Relaxed structures: ScCuOTe

One point defect at a time was put into ScCuOTe: Sc vacancy; Cu-on-Sc antisite; Cu interstitial. The perfect cell has 32 atoms. Its lattice was held, and the atoms relaxed.

ScCuOTe (Pmm2), relaxed in PBE (VASP):
{"group": "Pmm2", "cell": {"a": 3.957, "b": 4.109, "c": 4.585}, "sites": [["Cu", "1a", 0, 0, 0.4618], ["O", "1c", 0.5, 0, 0.6569], ["Sc", "1d", 0.5, 0.5, 0.6396], ["Te", "1b", 0, 0.5, 0.1344]]}

A neutral Sc vacancy in ScCuOTe (Pmm2), 32-atom cell, relaxed in PBE (VASP):
{"group": "C2", "cell": {"a": 15.827, "b": 9.169, "c": 11.409, "beta": 133.92}, "sites": [["Cu", "4c", 0.01, 0.4814, 0.7604], ["Cu", "4c", 0.0464, 0.9498, 0.2088], ["Cu", "4c", 0.2411, 0.4899, 0.7485], ["Cu", "4c", 0.2487, 0.4727, 0.2555], ["O", "4c", 0.1181, 0.5746, 0.2446], ["O", "4c", 0.1238, 0.5801, 0.7509], ["O", "4c", 0.1381, 0.0775, 0.7465], ["O", "4c", 0.1609, 0.0869, 0.2759], ["Sc", "2a", 0, 0.5616, 0], ["Sc", "2b", 0, 0.0778, 0.5], ["Sc", "2b", 0, 0.5823, 0.5], ["Sc", "4c", 0.2445, 0.0672, 0.9863], ["Sc", "4c", 0.2458, 0.591, 0.4923], ["Te", "4c", 0.11, 0.834, 0.47], ["Te", "4c", 0.1194, 0.3201, 0.494], ["Te", "4c", 0.1219, 0.3084, 0.004], ["Te", "4c", 0.1326, 0.8131, 0.0104]]}

A neutral Cu-on-Sc antisite in ScCuOTe (Pmm2), 32-atom cell, relaxed in PBE (VASP):
{"group": "Fmm2", "cell": {"a": 15.827, "b": 16.437, "c": 9.169}, "sites": [["Cu", "4a", 0, 0, 0.8969], ["Cu", "16e", 0.1186, 0.1208, 0.0179], ["Cu", "16e", 0.124, 0.1255, 0.519], ["O", "8c", 0, 0.1235, 0.9226], ["O", "8c", 0, 0.1267, 0.4257], ["O", "16e", 0.2467, 0.1254, 0.927], ["Sc", "4a", 0, 0, 0.4279], ["Sc", "8b", 0.25, 0.25, 0.4303], ["Sc", "8c", 0, 0.2464, 0.9262], ["Sc", "8d", 0.2484, 0, 0.9283], ["Te", "8d", 0.1241, 0, 0.6818], ["Te", "8d", 0.126, 0, 0.1929], ["Te", "16e", 0.1256, 0.2483, 0.1833]]}

A neutral Cu interstitial in ScCuOTe (Pmm2), 32-atom cell, relaxed in PBE (VASP):
33
Lattice="-7.9135 0 -4.5847 7.9135 0 -4.5847 0 -8.2185 -4.5847" pbc="T T T"
Cu -0.054 -4.158 -11.245
Te -4.08 -6.276 -9.793
Te 3.839 -6.305 -9.768
Te -0.132 -6.228 -9.778
Te -0.112 -2.072 -9.778
Cu 2.156 -4.193 -9.672
O -6.169 -4.158 -7.709
O 1.712 -4.181 -7.685
O -2.215 -0.062 -7.658
O 1.957 -0.06 -7.659
Sc -6.022 -6.172 -7.593
O -2.058 -4.162 -7.636
O 5.951 -4.184 -7.634
Sc -2.073 -2.057 -7.562
Sc 5.877 -6.286 -7.53
Sc -2.068 -6.245 -7.548
Sc 1.84 -6.236 -7.453
Sc 1.884 -2.134 -7.488
Cu -4.101 -0.06 -6.811
Cu 3.903 -0.077 -6.788
Cu -0.142 -4.176 -6.722
Cu 0.328 -0.046 -6.527
Cu -3.628 -4.167 -6.449
Cu 4.414 -4.186 -6.406
Te -0.127 -6.235 -5.213
Te -0.146 -2.12 -5.23
Te 3.825 -2.093 -5.215
Te -4.079 -2.037 -5.182
O 1.854 -0.059 -3.05
Sc 1.84 -2.136 -2.992
O -2.065 -0.064 -3.048
Sc -2.036 -2.105 -2.947
Cu -0.071 -0.057 -2.142
